Relaxed structures from a DFT study of these cases:
- bis(ethylbenzene)molybdenum adsorbed on bare Pt(111)
- the reaction Mo(PhEt)2 → Mo(PhEt)* + PhEt* (Mo(PhEt)2 = bis(ethylbenzene)molybdenum) on bare Pt(111)
- the reaction Mo(PhEt)2 → C16H19Mo* + H* (by C-H scission; Mo(PhEt)2 = bis(ethylbenzene)molybdenum) on bare Pt(111)

They can include metastable forms and reference structures, such as a clean host or a free molecule. Learned potentials proposed many of the starting structures, and made any amorphous part.

A slab (C16H20MoPt64), relaxed in r2SCAN+rVV10 with the first 32 atoms held:
101
Lattice="11.1024 0 0 -5.5512 9.615 0 0 0 30" pbc="T T F"
Pt 0 1.602 6
Pt 2.776 1.602 6
Pt 5.551 1.602 6
Pt 8.327 1.602 6
Pt -1.388 4.006 6
Pt 1.388 4.006 6
Pt 4.163 4.006 6
Pt 6.939 4.006 6
Pt -2.776 6.41 6
Pt 0 6.41 6
Pt 2.776 6.41 6
Pt 5.551 6.41 6
Pt -4.163 8.814 6
Pt -1.388 8.814 6
Pt 1.388 8.814 6
Pt 4.163 8.814 6
Pt 1.388 0.801 8.266
Pt 4.163 0.801 8.266
Pt 6.939 0.801 8.266
Pt 9.715 0.801 8.266
Pt 0 3.205 8.266
Pt 2.776 3.205 8.266
Pt 5.551 3.205 8.266
Pt 8.327 3.205 8.266
Pt -1.388 5.609 8.266
Pt 1.388 5.609 8.266
Pt 4.163 5.609 8.266
Pt 6.939 5.609 8.266
Pt -2.776 8.012 8.266
Pt 0 8.012 8.266
Pt 2.776 8.012 8.266
Pt 5.551 8.012 8.266
Pt 0.001 0.005 10.506
Pt 2.779 0.002 10.509
Pt 5.55 0.004 10.511
Pt 8.324 0.005 10.51
Pt -1.389 2.404 10.516
Pt 1.388 2.403 10.514
Pt 4.165 2.403 10.514
Pt 6.939 2.404 10.517
Pt -0.001 4.807 10.515
Pt 2.775 4.803 10.509
Pt 5.553 4.804 10.512
Pt 8.327 4.804 10.513
Pt -4.163 7.21 10.507
Pt -1.388 7.213 10.511
Pt 1.385 7.213 10.507
Pt 4.165 7.212 10.506
Pt -0.002 1.608 12.802
Pt 2.776 1.606 12.8
Pt 5.551 1.605 12.804
Pt 8.327 1.606 12.807
Pt -1.388 4.007 12.806
Pt 1.385 4.004 12.8
Pt 4.167 4.003 12.799
Pt 6.94 4.006 12.806
Pt -2.773 6.407 12.789
Pt -0.001 6.411 12.797
Pt 2.774 6.405 12.775
Pt 5.551 6.405 12.794
Pt -4.158 8.815 12.779
Pt -1.385 8.816 12.798
Pt 1.383 8.821 12.792
Pt 4.161 8.82 12.78
H 2.978 6.948 14.949
H 6.24 8.386 14.963
H -0.262 0.96 15.612
H 1.898 4.297 15.602
H 4.302 4.995 15.632
H 6.697 6.056 15.613
H -2.221 7.288 15.601
H 2.039 9.154 15.561
H 2.954 2.954 16.027
H -2.005 5.584 15.988
C 2.847 7.197 16.01
C -4.954 8.634 16.026
C 0.053 0.27 16.392
C 2.585 3.923 16.369
C -2.435 6.52 16.351
C 2.312 8.46 16.353
C 3.745 4.901 16.573
C 7.157 6.375 16.556
C 3.25 6.255 16.99
C 6.538 7.67 16.992
H 2.019 3.779 17.294
H 4.44 4.514 17.325
H 6.946 5.598 17.298
H -1.931 6.802 17.279
Mo 4.345 8.243 17.358
C 2.176 8.81 17.718
C -0.12 0.583 17.763
H 7.344 0.169 17.997
H -0.568 1.524 18.055
C 3.107 6.62 18.357
C 6.369 8.001 18.366
C 2.571 7.885 18.72
C -5.28 9.254 18.75
H 3.429 5.931 19.13
H 6.633 7.273 19.125
H 2.491 8.154 19.766
H -5.436 9.474 19.799

A slab (C16H20MoPt64), relaxed in r2SCAN+rVV10 with the first 32 atoms held:
101
Lattice="11.1024 0 0 -5.5512 9.615 0 0 0 30" pbc="T T F"
Pt 0 1.602 6
Pt 2.776 1.602 6
Pt 5.551 1.602 6
Pt 8.327 1.602 6
Pt -1.388 4.006 6
Pt 1.388 4.006 6
Pt 4.163 4.006 6
Pt 6.939 4.006 6
Pt -2.776 6.41 6
Pt 0 6.41 6
Pt 2.776 6.41 6
Pt 5.551 6.41 6
Pt -4.163 8.814 6
Pt -1.388 8.814 6
Pt 1.388 8.814 6
Pt 4.163 8.814 6
Pt 1.388 0.801 8.266
Pt 4.163 0.801 8.266
Pt 6.939 0.801 8.266
Pt 9.715 0.801 8.266
Pt 0 3.205 8.266
Pt 2.776 3.205 8.266
Pt 5.551 3.205 8.266
Pt 8.327 3.205 8.266
Pt -1.388 5.609 8.266
Pt 1.388 5.609 8.266
Pt 4.163 5.609 8.266
Pt 6.939 5.609 8.266
Pt -2.776 8.012 8.266
Pt 0 8.012 8.266
Pt 2.776 8.012 8.266
Pt 5.551 8.012 8.266
Pt -1.375 2.437 10.506
Pt 1.378 2.411 10.496
Pt 4.138 2.408 10.476
Pt 6.94 2.403 10.464
Pt 2.746 4.825 10.496
Pt 5.534 4.827 10.476
Pt -2.754 4.854 10.526
Pt 4.152 7.216 10.496
Pt -5.536 9.606 10.502
Pt -0.03 9.573 10.526
Pt 2.753 9.587 10.506
Pt -0.025 4.85 10.565
Pt -4.124 7.201 10.558
Pt 1.338 7.212 10.565
Pt -2.748 9.586 10.558
Pt -1.411 7.224 10.742
Pt 8.352 1.588 12.724
Pt 5.533 1.652 12.673
Pt 6.887 3.997 12.673
Pt 0.009 1.587 12.792
Pt 2.742 1.602 12.767
Pt 1.394 3.997 12.798
Pt 4.13 4.025 12.769
Pt 2.786 6.409 12.797
Pt 5.534 6.439 12.767
Pt -4.151 8.807 12.823
Pt 4.182 8.814 12.792
Pt -1.4 3.979 12.889
Pt 1.405 8.838 12.889
Pt 0.071 6.369 13.028
Pt -2.763 6.357 13.157
Pt -1.336 8.828 13.156
H 5.054 1.155 14.742
H 7.076 4.659 14.742
C 5.117 0.06 14.921
C -1.914 4.171 14.892
C 8.055 5.153 14.921
C 0.982 9.185 14.892
H 7.274 0.351 15.124
H 8.882 3.139 15.124
Mo -0.991 6.981 15.305
H 2.294 0.189 15.363
H 6.529 7.53 15.36
H 0.193 4.13 15.538
H 2.071 7.379 15.534
H 3.453 2.367 15.552
H 5.227 5.435 15.556
C -0.76 4.624 15.695
C 1.168 7.958 15.694
C -3.137 6.094 16.037
C -1.294 9.282 16.038
C 2.935 0.358 16.237
C 6.705 6.892 16.235
C 3.084 1.867 16.453
C 5.474 6.007 16.455
H 2.109 2.303 16.679
H 4.608 6.633 16.679
C -0.978 5.302 16.896
C 0.472 7.807 16.895
C -2.191 6.016 17.07
H -4.261 7.553 17.095
C -0.752 8.501 17.07
H -3.118 9.525 17.098
H 3.765 2.089 17.28
H 5.624 5.31 17.284
H -0.232 5.306 17.68
H 0.841 7.157 17.677
H -2.371 6.554 17.991
H -1.308 8.387 17.991

A slab (C16H20MoPt64), relaxed in r2SCAN+rVV10 with the first 32 atoms held:
101
Lattice="11.1024 0 0 -5.5512 9.615 0 0 0 30" pbc="T T F"
Pt 0 1.602 6
Pt 2.776 1.602 6
Pt 5.551 1.602 6
Pt 8.327 1.602 6
Pt -1.388 4.006 6
Pt 1.388 4.006 6
Pt 4.163 4.006 6
Pt 6.939 4.006 6
Pt -2.776 6.41 6
Pt 0 6.41 6
Pt 2.776 6.41 6
Pt 5.551 6.41 6
Pt -4.163 8.814 6
Pt -1.388 8.814 6
Pt 1.388 8.814 6
Pt 4.163 8.814 6
Pt 1.388 0.801 8.266
Pt 4.163 0.801 8.266
Pt 6.939 0.801 8.266
Pt 9.715 0.801 8.266
Pt 0 3.205 8.266
Pt 2.776 3.205 8.266
Pt 5.551 3.205 8.266
Pt 8.327 3.205 8.266
Pt -1.388 5.609 8.266
Pt 1.388 5.609 8.266
Pt 4.163 5.609 8.266
Pt 6.939 5.609 8.266
Pt -2.776 8.012 8.266
Pt 0 8.012 8.266
Pt 2.776 8.012 8.266
Pt 5.551 8.012 8.266
Pt 2.78 0.002 10.511
Pt 5.55 0.001 10.517
Pt 8.321 0.001 10.511
Pt 11.101 0 10.506
Pt 1.39 2.407 10.507
Pt 4.165 2.405 10.512
Pt 6.936 2.405 10.513
Pt 9.71 2.408 10.508
Pt -0.001 4.811 10.515
Pt 2.776 4.809 10.511
Pt 5.55 4.805 10.509
Pt 8.324 4.809 10.513
Pt -4.162 7.211 10.507
Pt -1.389 7.214 10.516
Pt 1.384 7.214 10.513
Pt 4.161 7.213 10.507
Pt -0.006 1.61 12.774
Pt 2.78 1.607 12.795
Pt 5.55 1.605 12.804
Pt 8.319 1.604 12.797
Pt -1.392 4.013 12.799
Pt 1.386 4.011 12.796
Pt 4.161 4.007 12.799
Pt 6.938 4.008 12.799
Pt -2.774 6.414 12.802
Pt -0.003 6.414 12.805
Pt 2.768 6.413 12.79
Pt 5.546 6.409 12.78
Pt -4.161 8.818 12.783
Pt -1.389 8.816 12.807
Pt 1.384 8.816 12.806
Pt 4.156 8.819 12.793
H 0.235 1.175 14.945
H 5.529 7.229 14.969
H 8.99 0.911 15.597
H 2.62 0.998 15.582
H -1.634 3.371 15.612
H 3.337 5.395 15.612
H -3.192 7.059 15.615
H 3.252 7.901 15.619
C 0.506 1.179 16.009
H 7.785 3.037 16.006
H 1.726 5.99 16.001
C 5.793 7.202 16.032
C 1.869 1.075 16.367
C 8.811 2.918 16.362
C 2.756 5.941 16.362
C -3.948 7.106 16.396
C 9.149 1.437 16.547
C 3.324 7.348 16.564
C -0.527 1.253 16.978
C 4.759 7.304 16.999
H 8.48 0.983 17.285
H 8.926 3.472 17.298
H 2.775 5.366 17.292
H 2.732 7.895 17.305
Mo -4.821 8.984 17.359
C 2.228 1.035 17.737
C -3.589 7.118 17.766
H 3.266 0.93 18.027
H -2.548 7.075 18.058
C -0.152 1.213 18.35
C 5.132 7.307 18.371
C 1.213 1.109 18.727
C 6.497 7.213 18.754
H 10.182 1.238 19.114
H 4.366 7.409 19.131
H 1.478 1.055 19.776
H 6.765 7.246 19.803

A slab (C16H20MoPt64), relaxed in r2SCAN+rVV10 with the first 32 atoms held:
101
Lattice="11.1024 0 0 -5.5512 9.615 0 0 0 30" pbc="T T F"
Pt 0 1.602 6
Pt 2.776 1.602 6
Pt 5.551 1.602 6
Pt 8.327 1.602 6
Pt -1.388 4.006 6
Pt 1.388 4.006 6
Pt 4.163 4.006 6
Pt 6.939 4.006 6
Pt -2.776 6.41 6
Pt 0 6.41 6
Pt 2.776 6.41 6
Pt 5.551 6.41 6
Pt -4.163 8.814 6
Pt -1.388 8.814 6
Pt 1.388 8.814 6
Pt 4.163 8.814 6
Pt 1.388 0.801 8.266
Pt 4.163 0.801 8.266
Pt 6.939 0.801 8.266
Pt 9.715 0.801 8.266
Pt 0 3.205 8.266
Pt 2.776 3.205 8.266
Pt 5.551 3.205 8.266
Pt 8.327 3.205 8.266
Pt -1.388 5.609 8.266
Pt 1.388 5.609 8.266
Pt 4.163 5.609 8.266
Pt 6.939 5.609 8.266
Pt -2.776 8.012 8.266
Pt 0 8.012 8.266
Pt 2.776 8.012 8.266
Pt 5.551 8.012 8.266
Pt 1.383 2.405 10.484
Pt 4.15 2.401 10.491
Pt 6.917 2.429 10.51
Pt 9.69 2.425 10.498
Pt -0.045 4.795 10.543
Pt 2.773 4.806 10.495
Pt -1.419 7.21 10.519
Pt 1.383 7.193 10.485
Pt -0.016 9.606 10.483
Pt 2.797 9.581 10.507
Pt 5.544 9.587 10.54
Pt 5.569 4.815 10.565
Pt 8.294 4.837 10.553
Pt 4.181 7.199 10.588
Pt 6.913 7.226 10.605
Pt -2.825 9.592 10.551
Pt 8.288 1.533 12.709
Pt -0.033 1.65 12.702
Pt 2.747 1.599 12.776
Pt 5.499 1.566 12.768
Pt 1.352 4.001 12.788
Pt 4.114 3.977 12.791
Pt -0.007 6.428 12.775
Pt 2.706 6.368 12.799
Pt -1.412 8.83 12.799
Pt 1.351 8.796 12.765
Pt -1.455 4.013 12.896
Pt -2.752 6.454 12.868
Pt 6.905 3.952 12.969
Pt 5.451 6.337 12.963
Pt 4.141 8.789 12.959
Pt -4.249 8.815 13.073
C 7.59 3.56 14.923
C -2.09 4.036 14.882
H 0.789 0.87 14.956
H 7.514 2.467 14.989
Mo 6.977 6.481 15.031
H 2.557 7.026 15.008
C 4.672 9.093 15.02
C -4.963 9.407 14.974
H 9.595 0.36 15.171
H 4.675 3.881 15.176
H -1.377 3.328 15.328
H -1.025 5.935 15.263
H 1.867 9.386 15.315
H 5.55 1.606 15.444
C -1.947 5.399 15.462
C 4.27 7.966 15.844
C 6.675 4.228 15.871
C 2.84 7.544 15.947
C -4.061 8.697 15.88
H -3.055 9.09 15.982
C 5.285 3.675 16.071
H 0.844 8.311 16.25
C 1.863 8.696 16.166
C 5.251 2.171 16.335
H 4.231 1.862 16.573
C -2.643 5.71 16.634
H 2.744 6.803 16.745
C 5.195 7.337 16.664
C 6.532 7.805 16.827
H 4.812 4.211 16.899
C 7.208 5.087 16.852
H 2.101 9.257 17.074
H 5.905 1.888 17.165
H -2.267 6.457 17.324
H 4.83 6.569 17.336
H 6.63 5.311 17.74
H -4.018 7.557 17.722

A slab (C16H20MoPt64), relaxed in r2SCAN+rVV10 with the first 32 atoms held:
101
Lattice="11.1024 0 0 -5.5512 9.615 0 0 0 30" pbc="T T F"
Pt 0 1.602 6
Pt 2.776 1.602 6
Pt 5.551 1.602 6
Pt 8.327 1.602 6
Pt -1.388 4.006 6
Pt 1.388 4.006 6
Pt 4.163 4.006 6
Pt 6.939 4.006 6
Pt -2.776 6.41 6
Pt 0 6.41 6
Pt 2.776 6.41 6
Pt 5.551 6.41 6
Pt -4.163 8.814 6
Pt -1.388 8.814 6
Pt 1.388 8.814 6
Pt 4.163 8.814 6
Pt 1.388 0.801 8.266
Pt 4.163 0.801 8.266
Pt 6.939 0.801 8.266
Pt 9.715 0.801 8.266
Pt 0 3.205 8.266
Pt 2.776 3.205 8.266
Pt 5.551 3.205 8.266
Pt 8.327 3.205 8.266
Pt -1.388 5.609 8.266
Pt 1.388 5.609 8.266
Pt 4.163 5.609 8.266
Pt 6.939 5.609 8.266
Pt -2.776 8.012 8.266
Pt 0 8.012 8.266
Pt 2.776 8.012 8.266
Pt 5.551 8.012 8.266
Pt 0.003 0.002 10.51
Pt 2.773 0.001 10.511
Pt 5.548 0.002 10.507
Pt 8.329 0.003 10.508
Pt -1.386 2.404 10.514
Pt 1.387 2.401 10.51
Pt 4.162 2.403 10.511
Pt 6.94 2.405 10.513
Pt -2.776 4.807 10.514
Pt -0.001 4.804 10.51
Pt 2.776 4.805 10.51
Pt 5.552 4.806 10.514
Pt -4.163 7.213 10.513
Pt -1.392 7.211 10.508
Pt 1.387 7.211 10.507
Pt 4.166 7.211 10.51
Pt 0 1.603 12.801
Pt 2.774 1.605 12.8
Pt 5.552 1.609 12.794
Pt 8.329 1.608 12.802
Pt -1.391 4.004 12.802
Pt 1.386 3.999 12.792
Pt 4.169 4.001 12.8
Pt 6.941 4.007 12.804
Pt -2.78 6.407 12.801
Pt -0.008 6.406 12.784
Pt 2.783 6.404 12.785
Pt 5.559 6.407 12.799
Pt -4.167 8.814 12.801
Pt -1.398 8.815 12.787
Pt 1.39 8.823 12.779
Pt 4.168 8.819 12.789
H -1.259 8.791 15.15
H 5.611 1.242 15.452
H 3.679 5.742 15.583
H 1.384 4.75 15.711
C 2.812 6.386 15.673
H 3.965 8.231 15.701
C 1.514 5.824 15.776
C 2.975 7.794 15.774
C 0.386 6.668 15.935
C 1.836 8.633 15.903
H 7.529 0.09 15.957
H -0.604 6.232 16.005
C 0.53 8.085 16.002
C -0.704 8.936 16.102
C 5.071 0.808 16.303
H 4.112 1.325 16.36
H -1.357 8.524 16.879
H 5.637 1.019 17.213
Mo 1.854 7.108 17.631
H 3.27 4.798 19.002
H 4.526 6.96 19.063
C 2.744 5.725 19.187
C 3.455 6.951 19.221
H 0.781 4.797 19.268
C 1.333 5.725 19.336
H 6.7 0.679 19.358
C 2.755 8.172 19.41
H 3.298 9.11 19.402
H -0.379 9.43 19.385
C 0.641 6.951 19.537
H -0.439 6.951 19.626
C 1.341 8.187 19.574
C 0.614 9.473 19.841
C 6.039 0.132 21.341
H 5.516 1.072 21.523
H 7.024 0.194 21.808
H -0.066 8.948 21.838

A slab (C16H20MoPt64), relaxed in r2SCAN+rVV10 with the first 32 atoms held:
101
Lattice="11.1024 0 0 -5.5512 9.615 0 0 0 30" pbc="T T F"
Pt 0 1.602 6
Pt 2.776 1.602 6
Pt 5.551 1.602 6
Pt 8.327 1.602 6
Pt -1.388 4.006 6
Pt 1.388 4.006 6
Pt 4.163 4.006 6
Pt 6.939 4.006 6
Pt -2.776 6.41 6
Pt 0 6.41 6
Pt 2.776 6.41 6
Pt 5.551 6.41 6
Pt -4.163 8.814 6
Pt -1.388 8.814 6
Pt 1.388 8.814 6
Pt 4.163 8.814 6
Pt 1.388 0.801 8.266
Pt 4.163 0.801 8.266
Pt 6.939 0.801 8.266
Pt 9.715 0.801 8.266
Pt 0 3.205 8.266
Pt 2.776 3.205 8.266
Pt 5.551 3.205 8.266
Pt 8.327 3.205 8.266
Pt -1.388 5.609 8.266
Pt 1.388 5.609 8.266
Pt 4.163 5.609 8.266
Pt 6.939 5.609 8.266
Pt -2.776 8.012 8.266
Pt 0 8.012 8.266
Pt 2.776 8.012 8.266
Pt 5.551 8.012 8.266
Pt -0.002 0.001 10.515
Pt 8.326 0 10.514
Pt -1.388 2.404 10.516
Pt 1.383 2.403 10.513
Pt 4.159 2.399 10.503
Pt 6.942 2.405 10.509
Pt -2.774 4.808 10.515
Pt -0.003 4.806 10.515
Pt 2.77 4.807 10.508
Pt 5.552 4.807 10.508
Pt -4.16 7.213 10.51
Pt -1.39 7.207 10.513
Pt 1.383 7.21 10.509
Pt 4.163 7.213 10.509
Pt -2.778 9.614 10.513
Pt -0.001 9.61 10.507
Pt -0.004 1.601 12.806
Pt 2.765 1.601 12.796
Pt 5.55 1.595 12.772
Pt 8.328 1.601 12.802
Pt -1.392 4.004 12.808
Pt 1.382 4.004 12.803
Pt 4.16 4.004 12.776
Pt 6.94 4.008 12.798
Pt -2.779 6.408 12.807
Pt -0.004 6.407 12.799
Pt 2.771 6.413 12.787
Pt 5.553 6.414 12.784
Pt -4.168 8.812 12.8
Pt -1.391 8.806 12.794
Pt 1.387 8.809 12.797
Pt 4.16 8.815 12.8
H 5.201 1.872 14.946
H 4.084 5.219 14.978
H 2.839 1.571 15.482
H 2.005 4.069 15.578
H 1.479 6.517 15.625
H -1.752 8.872 15.581
H 7.455 2.563 15.695
H 6.357 5.911 15.662
H -3.487 8.873 15.891
C 5.422 1.905 16.022
C 4.315 5.306 16.041
H 0.059 5.542 15.995
C -2.522 9.197 16.289
C 6.71 2.303 16.443
C 5.615 5.702 16.429
C 1.047 5.833 16.362
C 3.056 1.103 16.453
C 1.936 4.6 16.537
C 4.392 1.579 16.943
C 3.316 4.976 16.992
H 2.271 1.423 17.146
H -2.343 8.692 17.243
H 1.49 3.907 17.257
H 0.928 6.377 17.303
Mo 5.171 3.688 17.397
C 6.991 2.399 17.828
C 5.939 5.784 17.807
H 6.939 6.062 18.116
H 7.962 2.738 18.166
C 4.691 1.671 18.331
C 3.652 5.07 18.372
C 5.979 2.076 18.771
C 4.951 5.475 18.778
H 3.917 1.455 19.059
H 2.913 4.806 19.12
H 6.179 2.169 19.831
H 5.196 5.518 19.832

A slab (C16H20MoPt64, net moment 0.9 μB), relaxed in r2SCAN+rVV10 with the first 32 atoms held:
101
Lattice="11.1024 0 0 -5.5512 9.615 0 0 0 30" pbc="T T F"
Pt 0 1.602 6
Pt 2.776 1.602 6
Pt 5.551 1.602 6
Pt 8.327 1.602 6
Pt -1.388 4.006 6
Pt 1.388 4.006 6
Pt 4.163 4.006 6
Pt 6.939 4.006 6
Pt -2.776 6.41 6
Pt 0 6.41 6
Pt 2.776 6.41 6
Pt 5.551 6.41 6
Pt -4.163 8.814 6
Pt -1.388 8.814 6
Pt 1.388 8.814 6
Pt 4.163 8.814 6
Pt 1.388 0.801 8.266
Pt 4.163 0.801 8.266
Pt 6.939 0.801 8.266
Pt 9.715 0.801 8.266
Pt 0 3.205 8.266
Pt 2.776 3.205 8.266
Pt 5.551 3.205 8.266
Pt 8.327 3.205 8.266
Pt -1.388 5.609 8.266
Pt 1.388 5.609 8.266
Pt 4.163 5.609 8.266
Pt 6.939 5.609 8.266
Pt -2.776 8.012 8.266
Pt 0 8.012 8.266
Pt 2.776 8.012 8.266
Pt 5.551 8.012 8.266
Pt 1.389 2.402 10.486
Pt 4.155 2.398 10.495
Pt 6.922 2.429 10.517
Pt 9.697 2.42 10.5
Pt -0.038 4.792 10.54
Pt 2.781 4.802 10.494
Pt 8.299 4.824 10.548
Pt -1.413 7.206 10.519
Pt 1.387 7.192 10.485
Pt -0.013 9.608 10.486
Pt 2.799 9.583 10.507
Pt 5.548 9.589 10.539
Pt 5.575 4.812 10.573
Pt 4.182 7.203 10.569
Pt 6.921 7.223 10.598
Pt -2.819 9.59 10.554
Pt 8.302 1.531 12.712
Pt -0.018 1.645 12.709
Pt 2.762 1.596 12.783
Pt 5.516 1.568 12.773
Pt 1.371 4 12.787
Pt 4.133 3.975 12.796
Pt 0.006 6.425 12.772
Pt 2.734 6.366 12.787
Pt -1.399 8.822 12.801
Pt 1.362 8.795 12.764
Pt -1.434 4.011 12.891
Pt -2.745 6.443 12.86
Pt 5.487 6.356 12.936
Pt 6.923 3.962 13.001
Pt 4.16 8.78 12.951
Pt -4.224 8.822 13.066
C 7.653 3.542 14.94
C -2.03 4.027 14.885
H 0.806 0.805 14.988
H 7.585 2.448 14.988
H 2.567 6.978 14.967
C 4.687 9.031 15.021
C -4.946 9.342 14.985
Mo 6.973 6.409 15.066
H 9.613 0.3 15.181
H 4.736 3.855 15.245
H -1.308 3.319 15.317
H -0.968 5.932 15.261
H 1.887 9.335 15.318
H 5.626 1.578 15.43
C -1.879 5.383 15.478
C 4.275 7.899 15.836
C 6.748 4.19 15.912
C 2.845 7.477 15.92
C -4.058 8.621 15.897
H -3.047 9.002 16.002
C 5.363 3.626 16.122
H 0.848 8.245 16.217
C 1.869 8.627 16.154
C 5.339 2.115 16.342
H 4.325 1.794 16.588
C -2.575 5.697 16.646
H 2.741 6.72 16.702
C 5.189 7.267 16.668
C 6.523 7.737 16.848
C 7.286 5.055 16.888
H 4.906 4.135 16.976
H 2.1 9.167 17.076
H 6.01 1.811 17.151
H -2.208 6.463 17.319
H 4.816 6.5 17.337
H -4.036 7.494 17.749
H 6.721 5.267 17.787

A slab (C16H20MoPt64), relaxed in r2SCAN+rVV10 with the first 32 atoms held:
101
Lattice="11.1024 0 0 -5.5512 9.615 0 0 0 30" pbc="T T F"
Pt 0 1.602 6
Pt 2.776 1.602 6
Pt 5.551 1.602 6
Pt 8.327 1.602 6
Pt -1.388 4.006 6
Pt 1.388 4.006 6
Pt 4.163 4.006 6
Pt 6.939 4.006 6
Pt -2.776 6.41 6
Pt 0 6.41 6
Pt 2.776 6.41 6
Pt 5.551 6.41 6
Pt -4.163 8.814 6
Pt -1.388 8.814 6
Pt 1.388 8.814 6
Pt 4.163 8.814 6
Pt 1.388 0.801 8.266
Pt 4.163 0.801 8.266
Pt 6.939 0.801 8.266
Pt 9.715 0.801 8.266
Pt 0 3.205 8.266
Pt 2.776 3.205 8.266
Pt 5.551 3.205 8.266
Pt 8.327 3.205 8.266
Pt -1.388 5.609 8.266
Pt 1.388 5.609 8.266
Pt 4.163 5.609 8.266
Pt 6.939 5.609 8.266
Pt -2.776 8.012 8.266
Pt 0 8.012 8.266
Pt 2.776 8.012 8.266
Pt 5.551 8.012 8.266
Pt 0.015 0 10.47
Pt 2.798 0.014 10.519
Pt 1.382 2.414 10.506
Pt 6.937 2.386 10.506
Pt -2.73 4.826 10.548
Pt 2.756 4.801 10.502
Pt 5.532 4.806 10.479
Pt -4.11 7.187 10.543
Pt 1.371 7.226 10.539
Pt 4.171 7.207 10.48
Pt 2.765 9.608 10.514
Pt 4.185 2.392 10.551
Pt 9.679 2.419 10.569
Pt -0.014 4.804 10.598
Pt -1.382 7.21 10.592
Pt 0.005 9.606 10.577
Pt 6.903 4.039 12.67
Pt 4.238 8.797 12.732
Pt -0.02 1.586 12.77
Pt 2.736 1.609 12.835
Pt 4.194 4.056 12.827
Pt 2.835 6.411 12.776
Pt 5.574 6.424 12.773
Pt -4.168 8.83 12.773
Pt 5.564 1.64 12.916
Pt 8.296 1.558 12.873
Pt 1.383 4.019 12.854
Pt 0.105 6.395 12.925
Pt -1.447 8.932 12.864
Pt -1.388 4.017 13.023
Pt 1.456 8.752 12.956
Pt -2.738 6.43 13.052
H 2.8 3.236 13.722
C 7.629 1.105 14.811
C 6.238 1.655 14.938
C -2.39 4.302 14.938
Mo -0.597 7.975 14.876
C 2.116 9.233 14.915
H 7.914 3.576 14.987
H 3.132 8.831 14.965
H 6.208 2.73 15.123
C -2.801 5.708 15.071
H -4.072 8.14 15.112
H -0.841 2.819 15.332
C -1.068 3.879 15.273
H 7.235 5.825 15.273
H 3.343 1.58 15.518
H 8.372 1.596 15.454
H 4.459 3.745 15.728
C 5.343 0.981 15.87
C -0.205 4.777 15.948
C -1.951 6.527 15.937
C 1.246 8.616 15.928
C -3.683 8.406 16.102
H 0.784 4.445 16.243
H -3.692 9.495 16.163
C 4.091 1.678 16.32
C -0.673 6.02 16.341
C -2.309 7.85 16.345
H 1.675 7.803 16.508
C 0.21 9.417 16.494
C 4.26 3.164 16.634
H -4.393 8.024 16.847
H 3.338 3.557 17.068
H -0.111 6.572 17.091
H 3.69 1.149 17.189
H 5.071 3.336 17.347
H -1.909 8.133 17.316
H -0.258 9.132 17.427

A slab (C16H20MoPt64), relaxed in r2SCAN+rVV10 with the first 32 atoms held:
101
Lattice="11.1024 0 0 -5.5512 9.615 0 0 0 30" pbc="T T F"
Pt 0 1.603 6
Pt 2.776 1.603 6
Pt 5.551 1.603 6
Pt 8.327 1.603 6
Pt -1.388 4.006 6
Pt 1.388 4.006 6
Pt 4.163 4.006 6
Pt 6.939 4.006 6
Pt -2.776 6.41 6
Pt 0 6.41 6
Pt 2.776 6.41 6
Pt 5.551 6.41 6
Pt -4.163 8.814 6
Pt -1.388 8.814 6
Pt 1.388 8.814 6
Pt 4.163 8.814 6
Pt 1.388 0.801 8.266
Pt 4.163 0.801 8.266
Pt 6.939 0.801 8.266
Pt 9.715 0.801 8.266
Pt 0 3.205 8.266
Pt 2.776 3.205 8.266
Pt 5.551 3.205 8.266
Pt 8.327 3.205 8.266
Pt -1.388 5.609 8.266
Pt 1.388 5.609 8.266
Pt 4.163 5.609 8.266
Pt 6.939 5.609 8.266
Pt -2.776 8.012 8.266
Pt 0 8.012 8.266
Pt 2.776 8.012 8.266
Pt 5.551 8.012 8.266
Pt 2.773 0 10.529
Pt -1.386 2.407 10.506
Pt 1.388 2.397 10.523
Pt 6.946 2.401 10.518
Pt -2.775 4.808 10.509
Pt -0.001 4.807 10.51
Pt 2.778 4.813 10.516
Pt 5.551 4.812 10.523
Pt -4.161 7.211 10.506
Pt -1.39 7.212 10.511
Pt 1.383 7.209 10.505
Pt 4.165 7.215 10.52
Pt 0.006 9.61 10.52
Pt 2.78 9.612 10.524
Pt 5.549 9.61 10.52
Pt 4.161 2.402 10.578
Pt 2.619 1.515 12.829
Pt 5.707 1.508 12.78
Pt -0.053 1.597 12.817
Pt 8.376 1.599 12.829
Pt -1.392 4.011 12.812
Pt 1.369 4.02 12.794
Pt 6.96 4.019 12.809
Pt 4.159 4.181 12.799
Pt -2.773 6.406 12.805
Pt -0.009 6.409 12.811
Pt 2.747 6.455 12.816
Pt 5.575 6.451 12.829
Pt -4.189 8.769 12.831
Pt -1.389 8.786 12.814
Pt 1.413 8.767 12.831
Pt 4.164 8.811 12.833
Mo 4.177 2.397 14.468
H 0.153 4.483 15.26
H 2.416 5.705 15.395
H -3.371 6.355 15.441
H 0.166 2.029 15.473
H 4.936 5.755 15.629
H -0.847 6.534 15.61
C -0.544 4 15.944
H 6.643 1.336 16.019
H 6.469 3.809 16.005
H -2.825 7.92 16.017
C -0.527 2.614 16.075
C 5.682 1.803 16.194
C 5.581 3.215 16.189
C 2.912 6 16.327
C -2.868 6.858 16.275
H 3.001 7.087 16.309
H -0.962 9.552 16.287
C 4.523 1.015 16.359
C 4.331 3.866 16.372
C 4.29 5.369 16.428
C 3.263 1.644 16.488
C 3.176 3.061 16.503
C -1.468 6.283 16.48
H 2.36 1.052 16.55
H 2.2 3.523 16.57
C -1.449 4.786 16.661
C 9.686 1.983 16.935
H 9.685 0.903 17.023
H 2.266 5.725 17.165
H -3.493 6.751 17.165
H -0.998 6.76 17.349
H 4.769 5.662 17.372
C -2.324 4.139 17.536
C 8.795 2.755 17.674
H 8.071 4.722 18.117
H 8.102 2.277 18.359
